Relaxed surfaces of Ge3Te4 (R-3m)

Miller indices refer to the conventional cell with roughly a = 4.0 Å, c = 39.7 Å. A slab's termination, or an adsorbate's site, needn't be the most stable one. Unless it was free, the lattice is the bulk crystal's, which may come from another functional.

A (1 0 -1 10) slab (15 Ge and 20 Te atoms), relaxed in r2SCAN+rVV10:
35
Lattice="4.0077 0 0 0 17.9228 0 0 0 26.35" pbc="T T F"
Te 0 3.55 7.078
Te 0 17.352 7.487
Ge 2.004 1.697 7.61
Te 0 13.513 7.895
Ge 2.004 15.438 8.227
Te 0 9.593 8.31
Ge 2.004 11.317 8.689
Te 2.004 6.276 9.537
Ge 0 4.354 9.76
Te 2.004 1.991 10.291
Ge 0 17.826 10.574
Te 2.004 15.776 10.866
Ge 0 13.527 11.324
Te 2.004 11.595 11.357
Ge 2.004 6.658 12.255
Te 0 8.573 12.277
Te 0 4.313 12.935
Ge 2.004 2.24 13.175
Te 0 0.167 13.415
Te 0 13.83 14.073
Ge 2.004 15.745 14.095
Ge 0 8.876 15.026
Te 2.004 10.808 14.993
Te 2.004 6.628 15.484
Ge 0 4.577 15.776
Te 2.004 2.49 16.059
Ge 0 0.126 16.59
Te 2.004 16.128 16.813
Ge 2.004 11.086 17.661
Te 0 12.81 18.04
Ge 2.004 6.966 18.123
Te 0 8.891 18.455
Ge 2.004 2.784 18.74
Te 0 5.052 18.863
Te 0 0.931 19.272

A (10-17) slab (12 Ge and 16 Te atoms), relaxed in r2SCAN+rVV10:
28
Lattice="4.0077 0 0 -2.0039 15.9048 0 0 0 23.8411" pbc="T T F"
Te 2.004 15.126 6.887
Te 0 3.157 7.128
Te 0 7.082 7.337
Ge 2.004 0.851 7.56
Te 0 11.375 7.55
Ge 2.004 4.99 7.757
Ge 2.004 9.441 7.796
Ge 0 7.114 10.133
Te 2.004 0.738 10.229
Ge 0 11.58 10.287
Te 2.004 4.969 10.414
Ge 0 2.668 10.472
Te 2.004 9.134 10.481
Te 2.004 13.451 10.584
Te 0 2.453 13.257
Te 0 6.77 13.36
Te 0 10.935 13.427
Ge 2.004 13.236 13.37
Ge 2.004 4.324 13.554
Te 0 15.166 13.612
Ge 2.004 8.79 13.708
Ge 0 6.463 16.045
Ge 0 10.914 16.084
Te 2.004 4.529 16.291
Ge 0 15.052 16.281
Te 2.004 8.821 16.504
Te 2.004 12.747 16.713
Te 0 0.778 16.954

A (10-14) slab (24 Ge and 32 Te atoms), relaxed in r2SCAN+rVV10:
56
Lattice="4.0077 0 0 0 28.8992 0 0 0 27.4119" pbc="T T F"
Ge 0 28.062 6.856
Te 2.004 1.014 7.168
Te 2.004 16.925 7.761
Ge 0 4.002 8.031
Te 0 23.102 8.388
Ge 0 18.555 8.531
Te 2.004 5.768 8.564
Te 2.004 21.035 8.611
Te 0 9.776 8.688
Ge 2.004 25.21 9.391
Te 0 27.158 9.48
Ge 2.004 11.239 9.622
Te 0 13.785 9.71
Ge 2.004 0.838 9.996
Ge 2.004 15.545 10.371
Te 0 2.699 10.526
Te 0 17.788 11.156
Ge 2.004 5.306 11.356
Ge 2.004 19.884 11.733
Te 0 7.074 11.934
Te 2.004 24.748 12.02
Te 0 21.828 12.12
Te 2.004 10.661 12.241
Ge 0 26.671 12.68
Ge 0 12.493 12.753
Te 2.004 28.779 12.97
Te 2.004 14.893 13.282
Ge 0 2.174 13.525
Ge 0 16.722 13.887
Te 2.004 4.003 14.13
Te 2.004 19.016 14.442
Ge 0 6.403 14.659
Ge 0 21.124 14.732
Te 2.004 8.235 15.171
Te 0 25.967 15.292
Te 2.004 23.047 15.392
Te 0 11.822 15.478
Ge 2.004 27.911 15.679
Ge 2.004 13.59 16.056
Te 0 1.108 16.256
Te 0 16.197 16.886
Ge 2.004 3.351 17.041
Ge 2.004 18.058 17.416
Te 0 5.111 17.702
Ge 2.004 7.657 17.79
Te 0 20.637 17.932
Ge 2.004 22.585 18.021
Te 0 9.12 18.724
Te 2.004 13.128 18.848
Te 2.004 26.76 18.801
Ge 0 0.341 18.881
Te 0 24.693 19.024
Ge 0 14.894 19.381
Te 2.004 1.971 19.651
Te 2.004 17.882 20.244
Ge 0 19.733 20.556
